Relaxed surfaces of Bi8TcGe7Te20 (P1)

Miller indices refer to the conventional cell with roughly a = 8.6 Å, b = 8.6 Å, c = 17.4 Å, alpha = 90.0°, beta = 90.0°, gamma = 60.0°. A slab's termination, or an adsorbate's site, needn't be the most stable one. Unless it was free, the lattice is the bulk crystal's, which may come from another functional.

A (001) slab (16 Bi, 14 Ge, 2 Tc and 40 Te atoms), relaxed in r2SCAN+rVV10 with the first 24 atoms held:
72
Lattice="8.6041 0 0 0.0449 14.9582 0 0 0 28.8551" pbc="T T F"
Ge 0.121 2.568 12.729
Ge 4.34 2.58 12.746
Ge 4.445 10.047 12.729
Ge 0.06 10.059 12.746
Tc 6.464 6.206 12.765
Ge 2.173 6.372 12.761
Tc 2.184 13.685 12.765
Ge 6.498 13.851 12.761
Te 2.144 3.692 14.428
Te 6.438 3.754 14.381
Te 4.348 7.408 14.38
Te 8.574 7.409 14.383
Te 2.158 11.234 14.381
Te 6.469 11.172 14.428
Te 0.069 14.887 14.38
Te 4.295 14.888 14.383
Ge 6.464 1.287 16.082
Ge 2.165 1.394 16.131
Ge 0.064 5.095 16.118
Ge 4.415 5.077 16.097
Ge 2.184 8.766 16.082
Ge 6.489 8.873 16.131
Ge 0.135 12.556 16.097
Ge 4.388 12.574 16.118
Te 6.465 6.19 7.235
Te 2.185 13.669 7.235
Te 4.3 2.45 7.264
Te 8.611 2.451 7.265
Te 2.167 6.176 7.264
Te 4.331 9.93 7.265
Te 8.624 9.929 7.264
Te 6.492 13.655 7.264
Bi 0.003 0.001 8.98
Bi 6.465 3.755 8.983
Bi 0.059 7.477 8.978
Bi 4.328 7.48 8.98
Bi 2.185 11.234 8.983
Bi 4.384 14.956 8.978
Bi 2.163 3.704 9.058
Bi 6.487 11.183 9.058
Te 2.137 1.171 11.141
Te 6.435 1.203 11.088
Te 4.35 4.966 11.147
Te 8.566 4.958 11.143
Te 2.155 8.682 11.088
Te 6.462 8.651 11.141
Te 0.071 12.445 11.147
Te 4.286 12.437 11.143
Te 8.589 2.449 17.749
Te 4.3 2.455 17.748
Te 2.157 6.199 17.744
Te 4.309 9.928 17.749
Te 8.624 9.934 17.748
Te 6.482 13.678 17.744
Te 6.464 6.192 17.768
Te 2.185 13.671 17.768
Bi 2.154 3.747 19.845
Bi 6.479 11.226 19.845
Bi 0.009 0.027 19.88
Bi 4.322 0.021 19.871
Bi 6.459 3.778 19.88
Bi 0.043 7.5 19.871
Bi 4.334 7.506 19.88
Bi 2.179 11.257 19.88
Te 2.141 1.22 21.614
Te 6.441 1.221 21.617
Te 4.283 4.955 21.609
Te 8.607 4.959 21.611
Te 2.162 8.7 21.617
Te 6.465 8.699 21.614
Te 4.327 12.438 21.611
Te 8.607 12.434 21.609
